Relaxed structures from a DFT study of an adlayer of CO on Si-terminated IrSi(011) (axes b < a < c)

They can include metastable forms and reference structures, such as a clean host or a free molecule. Learned potentials proposed many of the starting structures, and made any amorphous part.

A slab (C12Ir48O12Si48), relaxed in rev-vdW-DF2 with the first 48 atoms held:
120
Lattice="13.176 0 0 -5.5698 11.9409 0 0 0 25" pbc="T T F"
Si 6.923 2.416 6
Si -0.296 2.818 6
Si 2.237 5.401 6
Si 8.194 5.803 6
Si -2.449 8.386 6
Si 3.507 8.788 6
Si 6.04 11.371 6
Si -1.179 11.774 6
Ir 0.398 0.6 6.788
Ir 4.62 2.107 6.788
Ir 8.888 3.585 6.788
Ir -0.066 5.092 6.788
Ir 4.201 6.571 6.788
Ir 8.423 8.078 6.788
Ir -0.485 9.556 6.788
Ir 3.737 11.063 6.788
Ir 6.696 0.194 7.05
Ir 10.963 1.672 7.05
Ir 2.009 3.179 7.05
Ir 6.277 4.657 7.05
Ir -2.677 6.164 7.05
Ir 1.59 7.643 7.05
Ir 5.812 9.15 7.05
Ir -3.096 10.628 7.05
Si 2.703 0.961 7.837
Si 8.66 1.364 7.837
Si 11.193 3.947 7.837
Si 3.973 4.349 7.837
Si 6.506 6.932 7.837
Si -0.713 7.334 7.837
Si 1.82 9.917 7.837
Si 7.777 10.319 7.837
Si 12.434 0.724 8.916
Si 5.215 1.126 8.916
Si 7.747 3.709 8.916
Si 0.528 4.111 8.916
Si 3.061 6.694 8.916
Si 9.018 7.096 8.916
Si -1.625 9.68 8.916
Si 4.331 10.082 8.916
Ir 10.131 0.415 9.704
Ir 1.222 1.894 9.704
Ir 5.444 3.401 9.704
Ir 9.712 4.879 9.704
Ir 0.758 6.386 9.704
Ir 5.025 7.864 9.704
Ir -3.929 9.371 9.704
Ir 0.339 10.849 9.704
Ir 3.304 0 9.908
Ir 7.542 1.511 9.921
Ir -1.388 2.989 9.934
Ir 2.851 4.488 9.905
Ir 7.108 5.974 9.905
Ir -1.832 7.474 9.933
Ir 2.421 8.971 9.943
Ir 6.651 10.443 9.945
Si 4.784 5.651 10.747
Si 2.643 11.242 10.697
Si 3.552 2.246 10.751
Si 9.495 2.666 10.782
Si -1.163 5.251 10.764
Si 7.368 8.208 10.788
Si 0.116 8.633 10.77
Si -4.591 11.631 10.766
Si 0.048 2.103 11.828
Si 6.133 2.399 11.826
Si 8.59 5.096 11.849
Si 3.839 8.014 11.798
Si -3.251 8.407 11.828
Si 5.278 11.479 11.824
Si 1.429 5.449 11.852
Si -0.797 11.055 11.853
Ir 6.884 0.182 12.532
Ir 2.208 3.233 12.489
Ir 6.26 4.835 12.475
Ir -3.13 10.834 12.51
Ir 10.921 1.854 12.615
Ir -2.511 6.198 12.58
Ir 1.541 7.796 12.582
Ir 5.902 9.224 12.638
Ir 3.35 10.216 12.927
Ir 8.291 2.856 13.092
Ir -0.464 4.244 13.083
Ir -1.084 8.849 13.091
Ir 4.238 1.273 13.198
Ir 3.627 5.845 13.207
Ir 8.021 7.301 13.201
Ir 7.433 11.867 13.24
Si 1.887 1.063 13.395
Si 4.415 3.619 13.379
Si 5.689 6.952 13.358
Si 8.214 9.638 13.41
Si 9.083 0.613 13.546
Si 10.354 4.04 13.581
Si -0.293 6.616 13.568
Si 1.024 9.969 13.568
C 4.681 9.597 14.318
C 0.199 3.644 14.741
C 7.465 3.139 14.763
C -1.894 9.166 14.763
C 4.713 0.691 14.925
C 12.352 0.169 14.992
C 2.963 6.019 14.963
C 8.424 6.75 14.971
C 9.033 0.588 15.435
C 1.241 9.937 15.434
C 10.446 4.072 15.467
C -0.308 6.7 15.456
O 4.768 9.517 15.495
O 7.039 3.317 15.828
O 0.556 3.364 15.809
O -2.306 9.356 15.831
O 5.019 0.406 16.005
O 12.046 0.382 16.088
O 2.631 6.177 16.061
O 8.686 6.498 16.069
O 8.968 0.58 16.579
O 10.556 4.071 16.608
O -0.363 6.782 16.598
O 1.498 9.87 16.551

A slab (C12Ir48O12Si48), relaxed in rev-vdW-DF2 with the first 48 atoms held:
120
Lattice="13.176 0 0 -5.5698 11.9409 0 0 0 25" pbc="T T F"
Si 6.923 2.416 6
Si -0.296 2.818 6
Si 2.237 5.401 6
Si 8.194 5.803 6
Si -2.449 8.386 6
Si 3.507 8.788 6
Si 6.04 11.371 6
Si -1.179 11.774 6
Ir 0.398 0.6 6.788
Ir 4.62 2.107 6.788
Ir 8.888 3.585 6.788
Ir -0.066 5.092 6.788
Ir 4.201 6.571 6.788
Ir 8.423 8.078 6.788
Ir -0.485 9.556 6.788
Ir 3.737 11.063 6.788
Ir 6.696 0.194 7.05
Ir 10.963 1.672 7.05
Ir 2.009 3.179 7.05
Ir 6.277 4.657 7.05
Ir -2.677 6.164 7.05
Ir 1.59 7.643 7.05
Ir 5.812 9.15 7.05
Ir -3.096 10.628 7.05
Si 2.703 0.961 7.837
Si 8.66 1.364 7.837
Si 11.193 3.947 7.837
Si 3.973 4.349 7.837
Si 6.506 6.932 7.837
Si -0.713 7.334 7.837
Si 1.82 9.917 7.837
Si 7.777 10.319 7.837
Si 12.434 0.724 8.916
Si 5.215 1.126 8.916
Si 7.747 3.709 8.916
Si 0.528 4.111 8.916
Si 3.061 6.694 8.916
Si 9.018 7.096 8.916
Si -1.625 9.68 8.916
Si 4.331 10.082 8.916
Ir 10.131 0.415 9.704
Ir 1.222 1.894 9.704
Ir 5.444 3.401 9.704
Ir 9.712 4.879 9.704
Ir 0.758 6.386 9.704
Ir 5.025 7.864 9.704
Ir -3.929 9.371 9.704
Ir 0.339 10.849 9.704
Ir 3.302 0.007 9.93
Ir 7.538 1.504 9.907
Ir -1.382 2.989 9.907
Ir 2.855 4.488 9.93
Ir 7.105 5.977 9.93
Ir -1.835 7.474 9.907
Ir 2.421 8.96 9.907
Ir 6.658 10.458 9.93
Si 3.532 2.265 10.755
Si 9.467 2.676 10.753
Si -1.135 5.232 10.754
Si 4.804 5.651 10.756
Si 7.335 8.235 10.756
Si 0.094 8.646 10.753
Si 2.669 11.203 10.752
Si -4.569 11.621 10.756
Si 0.086 2.109 11.849
Si 6.118 2.463 11.848
Si 8.529 5.069 11.823
Si 1.429 5.395 11.822
Si 3.891 8.079 11.848
Si -3.255 8.433 11.848
Si -0.844 11.038 11.822
Si 5.232 11.365 11.823
Ir 6.885 0.243 12.49
Ir 10.926 1.865 12.493
Ir -2.488 6.213 12.493
Ir 1.554 7.836 12.492
Ir 2.184 3.189 12.567
Ir 6.211 4.821 12.567
Ir 5.988 9.159 12.567
Ir -3.163 10.791 12.566
Ir 4.223 1.243 13.072
Ir 3.585 5.847 13.074
Ir 8.027 7.214 13.075
Ir 7.388 11.818 13.074
Ir 8.303 2.878 13.199
Ir -0.461 4.265 13.199
Ir -1.069 8.85 13.198
Ir 3.343 10.235 13.198
Si 9.085 0.646 13.375
Si 10.361 4.03 13.374
Si -0.287 6.617 13.375
Si 0.99 10.001 13.375
Si 1.866 1.03 13.559
Si 4.388 3.619 13.56
Si 5.669 7 13.56
Si 8.191 9.59 13.56
C 12.126 0.202 14.732
C 4.87 0.628 14.73
C 2.753 6.174 14.732
C 8.676 6.598 14.733
C 7.629 3.033 14.952
C -0.043 3.719 14.953
C -1.744 9.005 14.951
C 3.762 9.69 14.953
C 1.956 1.048 15.445
C 4.363 3.707 15.446
C 5.762 7.023 15.446
C 8.161 9.673 15.446
O 5.217 0.334 15.798
O 11.713 0.39 15.8
O 9.021 6.305 15.801
O 2.338 6.364 15.8
O -2.081 9.15 16.05
O 7.294 3.175 16.052
O 0.225 3.474 16.053
O 4.03 9.446 16.053
O 2.055 1.038 16.588
O 4.306 3.795 16.588
O 5.869 7.016 16.588
O 8.099 9.754 16.589

A slab (C12Ir48O12Si48), relaxed in rev-vdW-DF2 with the first 48 atoms held:
120
Lattice="13.176 0 0 -5.5698 11.9409 0 0 0 25" pbc="T T F"
Si 6.923 2.416 6
Si -0.296 2.818 6
Si 2.237 5.401 6
Si 8.194 5.803 6
Si -2.449 8.386 6
Si 3.507 8.788 6
Si 6.04 11.371 6
Si -1.179 11.774 6
Ir 0.398 0.6 6.788
Ir 4.62 2.107 6.788
Ir 8.888 3.585 6.788
Ir -0.066 5.092 6.788
Ir 4.201 6.571 6.788
Ir 8.423 8.078 6.788
Ir -0.485 9.556 6.788
Ir 3.737 11.063 6.788
Ir 6.696 0.194 7.05
Ir 10.963 1.672 7.05
Ir 2.009 3.179 7.05
Ir 6.277 4.657 7.05
Ir -2.677 6.164 7.05
Ir 1.59 7.643 7.05
Ir 5.812 9.15 7.05
Ir -3.096 10.628 7.05
Si 2.703 0.961 7.837
Si 8.66 1.364 7.837
Si 11.193 3.947 7.837
Si 3.973 4.349 7.837
Si 6.506 6.932 7.837
Si -0.713 7.334 7.837
Si 1.82 9.917 7.837
Si 7.777 10.319 7.837
Si 12.434 0.724 8.916
Si 5.215 1.126 8.916
Si 7.747 3.709 8.916
Si 0.528 4.111 8.916
Si 3.061 6.694 8.916
Si 9.018 7.096 8.916
Si -1.625 9.68 8.916
Si 4.331 10.082 8.916
Ir 10.131 0.415 9.704
Ir 1.222 1.894 9.704
Ir 5.444 3.401 9.704
Ir 9.712 4.879 9.704
Ir 0.758 6.386 9.704
Ir 5.025 7.864 9.704
Ir -3.929 9.371 9.704
Ir 0.339 10.849 9.704
Ir 7.536 1.509 9.916
Ir -1.391 2.988 9.924
Ir 2.853 4.489 9.906
Ir 7.102 5.967 9.912
Ir -1.83 7.473 9.926
Ir 2.429 8.978 9.95
Ir -2.266 11.939 9.909
Ir 6.65 10.438 9.963
Si 2.638 11.25 10.695
Si 3.557 2.246 10.753
Si 9.485 2.666 10.779
Si -1.15 5.24 10.778
Si 4.79 5.651 10.762
Si 7.352 8.208 10.77
Si 0.116 8.638 10.761
Si -4.59 11.636 10.768
Si 0.051 2.118 11.835
Si 6.163 2.431 11.839
Si 8.575 5.117 11.831
Si 3.868 8.002 11.812
Si -3.239 8.43 11.816
Si 5.28 11.459 11.826
Si 1.403 5.442 11.851
Si -0.793 11.074 11.852
Ir 6.891 0.208 12.54
Ir 2.206 3.227 12.492
Ir 6.253 4.844 12.533
Ir -3.13 10.843 12.517
Ir 10.923 1.857 12.587
Ir -2.494 6.217 12.567
Ir 1.537 7.805 12.566
Ir 5.894 9.2 12.72
Ir 3.347 10.219 12.909
Ir -0.459 4.251 13.131
Ir 3.604 5.837 13.121
Ir 8.038 7.3 13.136
Ir -1.085 8.861 13.081
Ir 4.24 1.274 13.199
Ir 8.316 2.884 13.171
Ir 7.426 11.869 13.231
Si 1.883 1.069 13.401
Si 4.42 3.616 13.376
Si 10.358 4.051 13.439
Si 8.218 9.64 13.409
Si 9.081 0.62 13.543
Si -0.286 6.629 13.568
Si 5.699 6.945 13.565
Si 1.026 9.978 13.556
C 4.656 9.635 14.331
C 7.471 3.195 14.825
C 0.085 3.643 14.835
C 8.687 6.71 14.816
C -1.886 9.199 14.753
C 4.724 0.696 14.924
C 2.915 5.991 14.873
C 12.358 0.153 14.99
C 9.047 0.589 15.435
C 1.251 9.939 15.42
C -0.292 6.761 15.455
C 5.769 6.905 15.483
O 4.708 9.595 15.518
O -2.286 9.404 15.823
O 0.424 3.337 15.899
O 7.039 3.385 15.884
O 9.053 6.427 15.879
O 5.035 0.414 16.004
O 2.59 6.123 15.979
O 12.056 0.348 16.09
O 1.517 9.868 16.535
O 8.972 0.58 16.578
O 5.852 6.751 16.611
O -0.319 6.884 16.593

A slab (C12Ir48O12Si48), relaxed in rev-vdW-DF2 with the first 48 atoms held:
120
Lattice="13.176 0 0 -5.5698 11.9409 0 0 0 25" pbc="T T F"
Si 6.923 2.416 6
Si -0.296 2.818 6
Si 2.237 5.401 6
Si 8.194 5.803 6
Si -2.449 8.386 6
Si 3.507 8.788 6
Si 6.04 11.371 6
Si -1.179 11.774 6
Ir 0.398 0.6 6.788
Ir 4.62 2.107 6.788
Ir 8.888 3.585 6.788
Ir -0.066 5.092 6.788
Ir 4.201 6.571 6.788
Ir 8.423 8.078 6.788
Ir -0.485 9.556 6.788
Ir 3.737 11.063 6.788
Ir 6.696 0.194 7.05
Ir 10.963 1.672 7.05
Ir 2.009 3.179 7.05
Ir 6.277 4.657 7.05
Ir -2.677 6.164 7.05
Ir 1.59 7.643 7.05
Ir 5.812 9.15 7.05
Ir -3.096 10.628 7.05
Si 2.703 0.961 7.837
Si 8.66 1.364 7.837
Si 11.193 3.947 7.837
Si 3.973 4.349 7.837
Si 6.506 6.932 7.837
Si -0.713 7.334 7.837
Si 1.82 9.917 7.837
Si 7.777 10.319 7.837
Si 12.434 0.724 8.916
Si 5.215 1.126 8.916
Si 7.747 3.709 8.916
Si 0.528 4.111 8.916
Si 3.061 6.694 8.916
Si 9.018 7.096 8.916
Si -1.625 9.68 8.916
Si 4.331 10.082 8.916
Ir 10.131 0.415 9.704
Ir 1.222 1.894 9.704
Ir 5.444 3.401 9.704
Ir 9.712 4.879 9.704
Ir 0.758 6.386 9.704
Ir 5.025 7.864 9.704
Ir -3.929 9.371 9.704
Ir 0.339 10.849 9.704
Ir 3.303 0.017 9.932
Ir 7.533 1.485 9.946
Ir -1.381 2.99 9.911
Ir 2.858 4.503 9.928
Ir 7.101 5.966 9.927
Ir -1.837 7.468 9.915
Ir 2.42 8.958 9.914
Ir 6.657 10.456 9.919
Si 3.53 2.286 10.692
Si 0.11 8.626 10.726
Si 9.467 2.679 10.77
Si -1.142 5.236 10.766
Si 4.814 5.653 10.78
Si 7.327 8.225 10.76
Si 2.687 11.194 10.794
Si -4.593 11.631 10.778
Si 6.175 2.531 11.825
Si 8.552 5.131 11.842
Si 1.414 5.384 11.838
Si 3.876 8.08 11.843
Si -3.243 8.42 11.831
Si -0.829 11.021 11.787
Si 5.246 11.403 11.832
Si 0.09 2.071 11.854
Ir 10.926 1.873 12.52
Ir 2.207 3.163 12.525
Ir -2.473 6.218 12.546
Ir 1.546 7.795 12.486
Ir 5.971 9.189 12.545
Ir -3.141 10.8 12.545
Ir 6.252 4.858 12.62
Ir 6.793 0.27 12.651
Ir 4.242 1.262 12.922
Ir -0.446 4.232 13.123
Ir 3.603 5.843 13.077
Ir -1.068 8.846 13.14
Ir 7.408 11.837 13.142
Ir 8.316 2.911 13.239
Ir 8.037 7.268 13.165
Ir 3.337 10.283 13.204
Si 9.104 0.681 13.421
Si 10.371 4.05 13.396
Si 8.199 9.611 13.418
Si 1.006 9.93 13.362
Si 4.404 3.603 13.532
Si 1.915 1.016 13.569
Si -0.275 6.611 13.56
Si 5.669 7.032 13.572
C 5.568 0.642 14.322
C 2.888 6.077 14.801
C 8.727 6.664 14.81
C -1.894 9.239 14.786
C 12.212 0.084 14.859
C 0.023 3.652 14.854
C 7.67 3.167 14.991
C 3.707 9.723 14.978
C 2.156 0.998 15.434
C 4.369 3.545 15.422
C -0.309 6.747 15.449
O 5.646 0.56 15.5
C 5.765 7.09 15.459
O 11.784 0.229 15.925
O 0.316 3.382 15.943
O 2.568 6.247 15.906
O 9.097 6.38 15.872
O -2.294 9.464 15.852
O 7.374 3.383 16.089
O 3.942 9.459 16.079
O 2.422 0.957 16.549
O 4.324 3.491 16.565
O -0.374 6.851 16.587
O 5.885 7.095 16.599

A slab (C16Ir48O16Si48), relaxed in rev-vdW-DF2 with the first 48 atoms held:
128
Lattice="13.176 0 0 -5.5698 11.9409 0 0 0 25" pbc="T T F"
Si 6.923 2.416 6
Si -0.296 2.818 6
Si 2.237 5.401 6
Si 8.194 5.803 6
Si -2.449 8.386 6
Si 3.507 8.788 6
Si 6.04 11.371 6
Si -1.179 11.774 6
Ir 0.398 0.6 6.788
Ir 4.62 2.107 6.788
Ir 8.888 3.585 6.788
Ir -0.066 5.092 6.788
Ir 4.201 6.571 6.788
Ir 8.423 8.078 6.788
Ir -0.485 9.556 6.788
Ir 3.737 11.063 6.788
Ir 6.696 0.194 7.05
Ir 10.963 1.672 7.05
Ir 2.009 3.179 7.05
Ir 6.277 4.657 7.05
Ir -2.677 6.164 7.05
Ir 1.59 7.643 7.05
Ir 5.812 9.15 7.05
Ir -3.096 10.628 7.05
Si 2.703 0.961 7.837
Si 8.66 1.364 7.837
Si 11.193 3.947 7.837
Si 3.973 4.349 7.837
Si 6.506 6.932 7.837
Si -0.713 7.334 7.837
Si 1.82 9.917 7.837
Si 7.777 10.319 7.837
Si 12.434 0.724 8.916
Si 5.215 1.126 8.916
Si 7.747 3.709 8.916
Si 0.528 4.111 8.916
Si 3.061 6.694 8.916
Si 9.018 7.096 8.916
Si -1.625 9.68 8.916
Si 4.331 10.082 8.916
Ir 10.131 0.415 9.704
Ir 1.222 1.894 9.704
Ir 5.444 3.401 9.704
Ir 9.712 4.879 9.704
Ir 0.758 6.386 9.704
Ir 5.025 7.864 9.704
Ir -3.929 9.371 9.704
Ir 0.339 10.849 9.704
Ir 7.529 1.506 9.914
Ir 7.114 5.967 9.914
Ir -1.844 7.477 9.914
Ir -2.259 11.938 9.914
Ir -1.389 2.993 10.027
Ir 2.858 4.484 10.027
Ir 2.414 8.963 10.027
Ir 6.661 10.454 10.027
Si -1.184 5.289 10.697
Si 4.852 5.641 10.697
Si 2.619 11.26 10.696
Si -4.521 11.611 10.696
Si 3.553 2.238 10.791
Si 9.457 2.674 10.791
Si 7.356 8.209 10.791
Si 0.085 8.644 10.791
Si 0.138 2.079 11.809
Si 6.113 2.453 11.842
Si 8.57 5.084 11.842
Si 1.384 5.481 11.809
Si 3.941 8.049 11.809
Si -3.26 8.424 11.842
Si -0.803 11.055 11.843
Si 5.187 11.452 11.809
Ir 6.852 0.23 12.533
Ir 6.242 4.815 12.533
Ir -2.521 6.2 12.533
Ir -3.131 10.785 12.533
Ir 10.994 1.759 12.86
Ir 2.075 3.244 12.86
Ir -0.493 4.245 12.881
Ir 3.614 5.825 12.881
Ir 1.621 7.73 12.86
Ir 5.878 9.215 12.861
Ir 3.309 10.216 12.88
Ir 7.417 11.795 12.88
Ir 4.215 1.324 13.103
Ir 8.349 2.887 13.103
Ir 8.018 7.294 13.103
Ir -1.024 8.858 13.103
Si 9.004 0.595 13.556
Si 1.861 0.948 13.556
Si 4.41 3.67 13.596
Si 10.392 4.056 13.597
Si -0.369 6.566 13.556
Si 5.664 6.919 13.556
Si 8.214 9.64 13.597
Si 1.019 10.027 13.597
C 11.977 0.894 14.386
C 0.875 3.767 14.387
C 2.603 6.865 14.387
C 4.678 9.741 14.386
C 4.81 0.806 14.825
C 7.624 3.208 14.824
C 8.614 6.771 14.823
C -1.748 9.177 14.824
C 8.973 0.59 15.461
C 1.865 0.906 15.46
C 4.326 3.889 15.457
C 10.621 4.063 15.458
C -0.405 6.554 15.461
C 5.671 6.892 15.461
C 8.124 9.847 15.459
C 1.246 10.047 15.458
O 12.044 0.922 15.572
O 0.872 3.839 15.573
O 2.671 6.894 15.573
O 4.675 9.816 15.572
O 5.158 0.617 15.918
O 7.302 3.443 15.915
O 8.963 6.576 15.914
O -2.071 9.411 15.916
O 8.893 0.631 16.599
O 1.93 0.841 16.599
O 10.898 4.008 16.571
O 4.164 4.126 16.569
O -0.491 6.587 16.599
O 5.741 6.838 16.6
O 1.523 10.004 16.572
O 7.957 10.072 16.572

A slab (C16Ir48O16Si48), relaxed in rev-vdW-DF2 with the first 48 atoms held:
128
Lattice="13.176 0 0 -5.5698 11.9409 0 0 0 25" pbc="T T F"
Si 6.923 2.416 6
Si -0.296 2.818 6
Si 2.237 5.401 6
Si 8.194 5.803 6
Si -2.449 8.386 6
Si 3.507 8.788 6
Si 6.04 11.371 6
Si -1.179 11.774 6
Ir 0.398 0.6 6.788
Ir 4.62 2.107 6.788
Ir 8.888 3.585 6.788
Ir -0.066 5.092 6.788
Ir 4.201 6.571 6.788
Ir 8.423 8.078 6.788
Ir -0.485 9.556 6.788
Ir 3.737 11.063 6.788
Ir 6.696 0.194 7.05
Ir 10.963 1.672 7.05
Ir 2.009 3.179 7.05
Ir 6.277 4.657 7.05
Ir -2.677 6.164 7.05
Ir 1.59 7.643 7.05
Ir 5.812 9.15 7.05
Ir -3.096 10.628 7.05
Si 2.703 0.961 7.837
Si 8.66 1.364 7.837
Si 11.193 3.947 7.837
Si 3.973 4.349 7.837
Si 6.506 6.932 7.837
Si -0.713 7.334 7.837
Si 1.82 9.917 7.837
Si 7.777 10.319 7.837
Si 12.434 0.724 8.916
Si 5.215 1.126 8.916
Si 7.747 3.709 8.916
Si 0.528 4.111 8.916
Si 3.061 6.694 8.916
Si 9.018 7.096 8.916
Si -1.625 9.68 8.916
Si 4.331 10.082 8.916
Ir 10.131 0.415 9.704
Ir 1.222 1.894 9.704
Ir 5.444 3.401 9.704
Ir 9.712 4.879 9.704
Ir 0.758 6.386 9.704
Ir 5.025 7.864 9.704
Ir -3.929 9.371 9.704
Ir 0.339 10.849 9.704
Ir 7.529 1.506 9.914
Ir 7.114 5.967 9.914
Ir -1.844 7.477 9.914
Ir -2.259 11.938 9.914
Ir -1.389 2.992 10.027
Ir 2.858 4.484 10.028
Ir 2.414 8.963 10.028
Ir 6.661 10.454 10.027
Si -1.184 5.289 10.696
Si 4.852 5.64 10.696
Si 2.619 11.26 10.695
Si -4.521 11.611 10.697
Si 3.553 2.238 10.792
Si 9.458 2.673 10.792
Si 7.356 8.209 10.791
Si 0.085 8.644 10.791
Si 0.137 2.076 11.81
Si 6.112 2.452 11.843
Si 8.57 5.083 11.842
Si 1.383 5.48 11.809
Si 3.941 8.047 11.809
Si -3.261 8.422 11.842
Si -0.804 11.053 11.842
Si 5.186 11.45 11.809
Ir 6.851 0.228 12.533
Ir 6.243 4.813 12.532
Ir -2.521 6.198 12.532
Ir -3.131 10.783 12.533
Ir 10.993 1.756 12.862
Ir 2.075 3.242 12.861
Ir -0.494 4.242 12.88
Ir 3.614 5.823 12.88
Ir 1.621 7.727 12.862
Ir 5.877 9.213 12.861
Ir 3.308 10.213 12.878
Ir 7.416 11.793 12.88
Ir 4.214 1.322 13.104
Ir 8.349 2.885 13.103
Ir 8.017 7.292 13.102
Ir -1.025 8.854 13.102
Si 9.002 0.593 13.555
Si 1.86 0.946 13.556
Si 4.411 3.668 13.598
Si 10.392 4.054 13.596
Si -0.37 6.562 13.556
Si 5.663 6.916 13.556
Si 8.213 9.638 13.596
Si 1.018 10.024 13.596
C 11.973 0.889 14.388
C 0.876 3.769 14.386
C 2.61 6.866 14.386
C 4.676 9.743 14.385
C 4.81 0.801 14.825
C 7.634 3.206 14.828
C 8.614 6.768 14.822
C -1.753 9.17 14.822
C 8.947 0.564 15.46
C 1.862 0.909 15.461
C 4.348 3.897 15.458
C 10.632 4.075 15.457
C -0.384 6.564 15.461
C 5.675 6.917 15.461
C 8.129 9.842 15.46
C 1.234 10.019 15.46
O 12.037 0.912 15.574
O 0.874 3.846 15.572
O 2.686 6.9 15.571
O 4.673 9.822 15.57
O 5.159 0.609 15.917
O 7.322 3.443 15.922
O 8.962 6.574 15.914
O -2.077 9.401 15.914
O 8.849 0.591 16.597
O 1.932 0.854 16.6
O 10.922 4.036 16.567
O 4.207 4.146 16.57
O -0.443 6.622 16.6
O 5.757 6.902 16.6
O 1.5 9.952 16.574
O 7.967 10.065 16.574

A slab (C16Ir48O16Si48), relaxed in rev-vdW-DF2 with the first 48 atoms held:
128
Lattice="13.176 0 0 -5.5698 11.9409 0 0 0 25" pbc="T T F"
Si 6.923 2.416 6
Si -0.296 2.818 6
Si 2.237 5.401 6
Si 8.194 5.803 6
Si -2.449 8.386 6
Si 3.507 8.788 6
Si 6.04 11.371 6
Si -1.179 11.774 6
Ir 0.398 0.6 6.788
Ir 4.62 2.107 6.788
Ir 8.888 3.585 6.788
Ir -0.066 5.092 6.788
Ir 4.201 6.571 6.788
Ir 8.423 8.078 6.788
Ir -0.485 9.556 6.788
Ir 3.737 11.063 6.788
Ir 6.696 0.194 7.05
Ir 10.963 1.672 7.05
Ir 2.009 3.179 7.05
Ir 6.277 4.657 7.05
Ir -2.677 6.164 7.05
Ir 1.59 7.643 7.05
Ir 5.812 9.15 7.05
Ir -3.096 10.628 7.05
Si 2.703 0.961 7.837
Si 8.66 1.364 7.837
Si 11.193 3.947 7.837
Si 3.973 4.349 7.837
Si 6.506 6.932 7.837
Si -0.713 7.334 7.837
Si 1.82 9.917 7.837
Si 7.777 10.319 7.837
Si 12.434 0.724 8.916
Si 5.215 1.126 8.916
Si 7.747 3.709 8.916
Si 0.528 4.111 8.916
Si 3.061 6.694 8.916
Si 9.018 7.096 8.916
Si -1.625 9.68 8.916
Si 4.331 10.082 8.916
Ir 10.131 0.415 9.704
Ir 1.222 1.894 9.704
Ir 5.444 3.401 9.704
Ir 9.712 4.879 9.704
Ir 0.758 6.386 9.704
Ir 5.025 7.864 9.704
Ir -3.929 9.371 9.704
Ir 0.339 10.849 9.704
Ir 7.528 1.505 9.913
Ir 7.114 5.966 9.914
Ir -1.845 7.476 9.914
Ir -2.259 11.937 9.914
Ir -1.39 2.991 10.027
Ir 2.857 4.483 10.027
Ir 2.413 8.962 10.027
Ir 6.66 10.453 10.028
Si -1.184 5.288 10.695
Si 4.851 5.64 10.695
Si 2.619 11.258 10.695
Si -4.521 11.611 10.694
Si 3.553 2.237 10.791
Si 9.457 2.672 10.79
Si 7.356 8.207 10.791
Si 0.084 8.643 10.791
Si 0.134 2.072 11.808
Si 6.11 2.447 11.841
Si 8.567 5.078 11.841
Si 1.381 5.474 11.809
Si 3.937 8.043 11.809
Si -3.263 8.417 11.842
Si -0.805 11.049 11.842
Si 5.183 11.445 11.809
Ir 6.85 0.224 12.531
Ir 6.239 4.809 12.53
Ir -2.523 6.193 12.531
Ir -3.133 10.778 12.53
Ir 10.991 1.753 12.861
Ir 2.072 3.236 12.861
Ir -0.496 4.237 12.878
Ir 3.61 5.818 12.879
Ir 1.618 7.723 12.86
Ir 5.875 9.207 12.862
Ir 3.307 10.209 12.879
Ir 7.413 11.787 12.876
Ir 4.213 1.317 13.101
Ir 8.346 2.881 13.101
Ir 8.015 7.286 13.101
Ir -1.027 8.851 13.103
Si 9.001 0.588 13.556
Si 1.859 0.941 13.553
Si 4.408 3.663 13.595
Si 10.39 4.05 13.595
Si -0.372 6.559 13.554
Si 5.66 6.912 13.555
Si 8.211 9.633 13.595
Si 1.016 10.021 13.596
C 11.972 0.879 14.384
C 0.865 3.742 14.387
C 2.589 6.848 14.387
C 4.67 9.722 14.387
C 4.798 0.79 14.824
C 7.614 3.188 14.821
C 8.598 6.75 14.822
C -1.753 9.154 14.826
C 8.975 0.576 15.46
C 1.852 0.862 15.457
C 4.308 3.857 15.459
C 10.596 4.028 15.46
C -0.431 6.508 15.457
C 5.652 6.851 15.459
C 8.112 9.812 15.46
C 1.245 10.037 15.458
O 12.034 0.899 15.571
O 0.852 3.791 15.574
O 2.643 6.862 15.573
O 4.662 9.783 15.573
O 5.14 0.592 15.917
O 7.284 3.412 15.912
O 8.939 6.54 15.913
O -2.082 9.377 15.918
O 8.904 0.61 16.6
O 1.908 0.755 16.593
O 10.849 3.94 16.576
O 4.129 4.069 16.572
O -0.541 6.497 16.594
O 5.702 6.763 16.597
O 1.523 9.989 16.571
O 7.932 10.007 16.576
